Relaxed structures: CuGa2AsSe2

In CuGa2AsSe2, one Se atom in 10 was replaced by Cl, Br or Bi. All runs used one cell of 30 atoms, in which the atoms and the lattice relaxed.

CuGa2AsSe2 (I-4m2), relaxed in r2SCAN+D4:
{"group": "I-4m2", "cell": {"a": 3.945, "c": 16.856}, "sites": [["As", "2c", 0, 0.5, 0.25], ["Cu", "2a", 0, 0, 0], ["Ga", "4e", 0, 0, 0.3338], ["Se", "4f", 0, 0.5, 0.5802]]}

CuGa2AsSe2 (I-4m2), relaxed in LC-ωPBE:
{"group": "I-4m2", "cell": {"a": 3.904, "c": 16.773}, "sites": [["As", "2c", 0, 0.5, 0.25], ["Cu", "2a", 0, 0, 0], ["Ga", "4e", 0, 0, 0.3331], ["Se", "4f", 0, 0.5, 0.5829]]}

Cl substituting for Se in CuGa2AsSe2 (I-4m2), 1 in 10, relaxed in r2SCAN:
30
Lattice="-8.0532 3.9766 0 -4.0223 -7.9447 0 -2.0155 5.9607 8.4508" pbc="T T T"
Cu -4.024 -3.971 0.021
Cu -4.003 0.025 0.013
Cu -0.022 -0.023 0.013
Se -4.065 -5.967 1.349
Se -3.983 -1.976 1.349
Se -8.04 1.973 1.377
Se -4.039 2.006 1.377
Cl -8.051 -1.983 1.573
Ga -10.187 -1.98 2.846
Ga -5.914 -1.986 2.846
Ga -10.052 1.989 2.807
Ga -6.039 1.989 2.802
Ga -2.027 1.989 2.807
As -6.035 -3.977 4.247
As -10.066 0.011 4.247
As -6.039 0.01 4.237
As -10.066 3.977 4.231
As -6.04 3.969 4.237
Ga -8.048 -0.016 5.646
Ga -4.019 0.006 5.634
Ga -8.06 3.972 5.634
Ga -4.031 3.994 5.646
Ga -12.077 0.005 5.662
Se -12.12 2.014 7.109
Se -8.018 1.987 7.098
Se -4.061 1.991 7.098
Se -8.012 5.941 7.109
Se -4.028 5.962 7.114
Cu -10.067 1.725 8.203
Cu -10.065 6.23 8.203

Cl substituting for Se in CuGa2AsSe2 (I-4m2), 1 in 10, relaxed in PBEsol:
30
Lattice="-8.0325 3.961 0 -4.0121 -7.9138 0 -2.0102 5.9374 8.364" pbc="T T T"
Cu -4.014 -3.956 0.004
Cu -4 0.033 0.007
Cu -8.048 3.929 0.007
Se -4.066 -5.946 1.297
Se -3.962 -1.966 1.297
Se -8.019 1.949 1.325
Se -4.029 2.013 1.325
Cl -8.03 -1.976 1.434
Ga -10.169 -1.973 2.79
Ga -5.891 -1.978 2.79
Ga -10.018 1.982 2.765
Ga -6.024 1.981 2.755
Ga -2.03 1.981 2.765
As -6.018 -3.959 4.202
As -10.042 0.008 4.202
As -6.032 0.009 4.188
As -10.04 3.962 4.187
As -6.016 3.953 4.188
Ga -12.046 0.005 5.624
Ga -8.034 -0.012 5.603
Ga -4.015 0.001 5.581
Ga -8.033 3.962 5.581
Ga -4.014 3.975 5.603
Se -12.076 2.011 7.073
Se -8.009 1.989 7.055
Se -4.039 1.973 7.055
Se -8.005 5.913 7.073
Se -4.018 5.938 7.073
Cu -10.038 1.868 8.214
Cu -10.043 6.056 8.214

Cl substituting for Se in CuGa2AsSe2 (I-4m2), 1 in 10, relaxed in r2SCAN+D4:
30
Lattice="-8.0261 3.9563 0 -4.0073 -7.9013 0 -2.0094 5.9288 8.3904" pbc="T T T"
Cu -4.01 -3.95 0.01
Cu -3.992 0.031 0.011
Cu -8.046 3.928 0.011
Se -4.065 -5.935 1.333
Se -3.955 -1.964 1.333
Se -8.009 1.952 1.363
Se -4.029 2.006 1.363
Cl -8.023 -1.971 1.503
Ga -10.157 -1.967 2.805
Ga -5.888 -1.976 2.805
Ga -10.009 1.979 2.788
Ga -6.019 1.979 2.782
Ga -2.029 1.98 2.788
As -6.014 -3.95 4.216
As -10.032 0.008 4.216
As -6.022 0.005 4.201
As -10.032 3.957 4.203
As -6.016 3.953 4.201
Ga -12.036 0.007 5.627
Ga -8.022 -0.013 5.608
Ga -4.01 0.001 5.591
Ga -8.028 3.958 5.591
Ga -4.016 3.971 5.608
Se -12.073 2.007 7.068
Se -7.997 1.987 7.051
Se -4.041 1.972 7.051
Se -7.991 5.908 7.068
Se -4.015 5.93 7.068
Cu -10.03 1.799 8.197
Cu -10.034 6.116 8.197

Br substituting for Se in CuGa2AsSe2 (I-4m2), 1 in 10, relaxed in r2SCAN:
30
Lattice="-8.075 3.9805 0 -4.0334 -7.9528 0 -2.0208 5.9666 8.4516" pbc="T T T"
Cu -4.035 -3.976 0.004
Cu -4.017 0.016 0.008
Cu -0.019 -0.015 0.008
Se -4.11 -5.966 1.347
Se -3.96 -1.985 1.347
Br -8.073 -1.985 1.434
Se -8.053 1.984 1.373
Se -4.059 1.998 1.373
Ga -10.058 1.993 2.81
Ga -6.056 1.991 2.802
Ga -2.054 1.99 2.81
Ga -10.282 -1.981 2.866
Ga -5.863 -1.99 2.866
As -6.046 0.011 4.242
As -10.093 3.981 4.238
As -6.066 3.971 4.242
As -6.047 -3.984 4.254
As -10.098 0.014 4.254
Ga -8.068 -0.025 5.642
Ga -4.027 0.011 5.643
Ga -8.084 3.971 5.643
Ga -4.044 4.008 5.642
Ga -12.11 0.005 5.674
Se -12.15 2.017 7.113
Se -8.047 1.977 7.095
Se -4.065 2.005 7.095
Se -8.036 5.946 7.113
Se -4.039 5.967 7.117
Cu -10.095 1.777 8.244
Cu -10.092 6.185 8.244

Br substituting for Se in CuGa2AsSe2 (I-4m2), 1 in 10, relaxed in PBEsol:
30
Lattice="-8.049 3.968 0 -4.0219 -7.9309 0 -2.0135 5.9495 8.3856" pbc="T T T"
Cu -4.009 0.019 0.005
Cu -0.015 -0.018 0.005
Se -4.093 -5.952 1.303
Se -3.953 -1.978 1.303
Se -8.03 1.972 1.327
Se -4.043 1.997 1.327
Br -8.047 -1.981 1.378
Ga -10.251 -1.977 2.836
Ga -5.844 -1.984 2.836
Ga -10.027 1.986 2.773
Ga -6.036 1.985 2.761
Ga -2.046 1.983 2.773
As -6.025 -3.977 4.221
As -10.069 0.015 4.221
As -6.03 0.015 4.207
As -10.061 3.969 4.2
As -6.043 3.954 4.207
Ga -12.072 0.003 5.646
Ga -8.046 -0.026 5.609
Ga -4.016 0.011 5.606
Ga -8.057 3.958 5.606
Ga -4.027 3.995 5.609
Se -12.107 2.014 7.085
Se -8.024 1.97 7.066
Se -4.049 1.999 7.066
Se -8.015 5.924 7.085
Se -4.026 5.95 7.092
Cu -10.061 1.839 8.219
Cu -10.061 6.099 8.219
Cu -6.036 1.985 8.384

Br substituting for Se in CuGa2AsSe2 (I-4m2), 1 in 10, relaxed in r2SCAN+D4:
30
Lattice="-8.0473 3.9613 0 -4.0187 -7.9127 0 -2.0143 5.937 8.405" pbc="T T T"
Cu -4.004 0.02 0.008
Cu -0.019 -0.018 0.008
Se -4.103 -5.937 1.336
Se -3.938 -1.974 1.336
Br -8.044 -1.975 1.416
Se -8.023 1.969 1.364
Se -4.047 1.994 1.364
Ga -10.25 -1.969 2.841
Ga -5.839 -1.98 2.841
Ga -10.019 1.983 2.795
Ga -6.035 1.982 2.786
Ga -2.051 1.98 2.795
As -6.026 -3.962 4.231
As -10.063 0.013 4.231
As -6.026 0.009 4.217
As -10.059 3.962 4.216
As -6.044 3.954 4.217
Ga -12.068 0.006 5.644
Ga -8.04 -0.024 5.611
Ga -4.015 0.008 5.611
Ga -8.055 3.955 5.611
Ga -4.03 3.987 5.611
Se -12.107 2.008 7.079
Se -8.021 1.972 7.058
Se -4.049 1.991 7.058
Se -8.01 5.916 7.079
Se -4.026 5.938 7.081
Cu -10.059 1.8 8.216
Cu -10.058 6.125 8.216
Cu -6.035 1.982 8.404

Bi substituting for Se in CuGa2AsSe2 (I-4m2), 1 in 10, spin-polarized, relaxed in r2SCAN:
30
Lattice="-8.0172 3.9552 0 -4.0077 -7.9087 0 -2.0048 5.9319 8.5711" pbc="T T T"
Cu -4.008 -3.954 0.044
Cu -3.973 -0.006 0.04
Cu -0.036 0.006 0.04
Bi -8.017 -1.977 1.125
Se -4.092 -5.93 1.428
Se -3.924 -1.979 1.428
Se -7.994 1.999 1.449
Se -4.032 1.956 1.449
Ga -10.066 -1.97 2.84
Ga -5.967 -1.983 2.84
Ga -10.001 1.967 2.901
Ga -6.013 1.978 2.924
Ga -2.025 1.988 2.901
As -6.005 -3.943 4.32
As -10.029 -0.011 4.32
As -5.971 -0.024 4.316
As -10.021 3.955 4.331
As -6.054 3.98 4.316
Ga -12.025 0.001 5.711
Ga -7.995 -0.035 5.691
Ga -4.002 0.018 5.746
Ga -8.024 3.938 5.746
Ga -4.031 3.991 5.691
Se -7.974 1.925 7.182
Se -12.093 1.965 7.194
Se -4.051 2.03 7.182
Se -7.95 5.946 7.194
Se -4.009 5.932 7.203
Cu -10.032 1.681 8.364
Cu -10.011 6.23 8.364

Bi substituting for Se in CuGa2AsSe2 (I-4m2), 1 in 10, spin-polarized, relaxed in PBEsol:
30
Lattice="-8.0052 3.938 0 -4.0052 -7.8815 0 -2 5.9098 8.5133" pbc="T T T"
Cu -4.004 -3.941 0.043
Cu -3.971 -0.004 0.035
Cu -0.032 0.003 0.035
Bi -8.007 -1.972 1.086
Se -4.085 -5.911 1.39
Se -3.923 -1.972 1.39
Se -4.028 1.945 1.417
Se -7.98 1.992 1.417
Ga -10.05 -1.968 2.803
Ga -5.963 -1.976 2.803
Ga -9.987 1.955 2.869
Ga -6.004 1.968 2.898
Ga -2.022 1.982 2.869
As -6 -3.927 4.29
As -10.014 -0.018 4.29
As -5.961 -0.03 4.29
As -10.007 3.937 4.302
As -6.047 3.967 4.29
Ga -12.009 -0.003 5.681
Ga -7.983 -0.04 5.663
Ga -3.994 0.017 5.722
Ga -8.014 3.92 5.722
Ga -4.025 3.977 5.663
Se -7.962 1.914 7.167
Se -12.074 1.952 7.177
Se -4.047 2.023 7.167
Se -7.939 5.923 7.177
Se -4.002 5.909 7.189
Cu -10.017 1.666 8.299
Cu -9.997 6.209 8.299

Bi substituting for Se in CuGa2AsSe2 (I-4m2), 1 in 10, spin-polarized, relaxed in r2SCAN+D4:
30
Lattice="-7.9829 3.9357 0 -3.9906 -7.87 0 -1.9961 5.9028 8.5348" pbc="T T T"
Cu -3.991 -3.935 0.045
Cu -3.955 -0.003 0.041
Cu -0.036 0.004 0.041
Bi -7.982 -1.967 1.114
Se -4.075 -5.901 1.42
Se -3.907 -1.968 1.42
Se -4.015 1.949 1.444
Se -7.959 1.987 1.444
Ga -10.023 -1.96 2.825
Ga -5.942 -1.974 2.825
Ga -9.957 1.958 2.889
Ga -5.987 1.968 2.913
Ga -2.017 1.978 2.889
As -5.98 -3.923 4.302
As -9.985 -0.011 4.302
As -5.945 -0.026 4.297
As -9.979 3.936 4.315
As -6.03 3.962 4.297
Ga -11.974 0.001 5.688
Ga -7.959 -0.037 5.667
Ga -3.985 0.017 5.724
Ga -7.989 3.919 5.724
Ga -4.015 3.973 5.667
Se -7.938 1.915 7.153
Se -12.043 1.955 7.167
Se -4.037 2.021 7.153
Se -7.914 5.917 7.167
Se -3.992 5.903 7.176
Cu -9.988 1.669 8.323
Cu -9.969 6.203 8.323
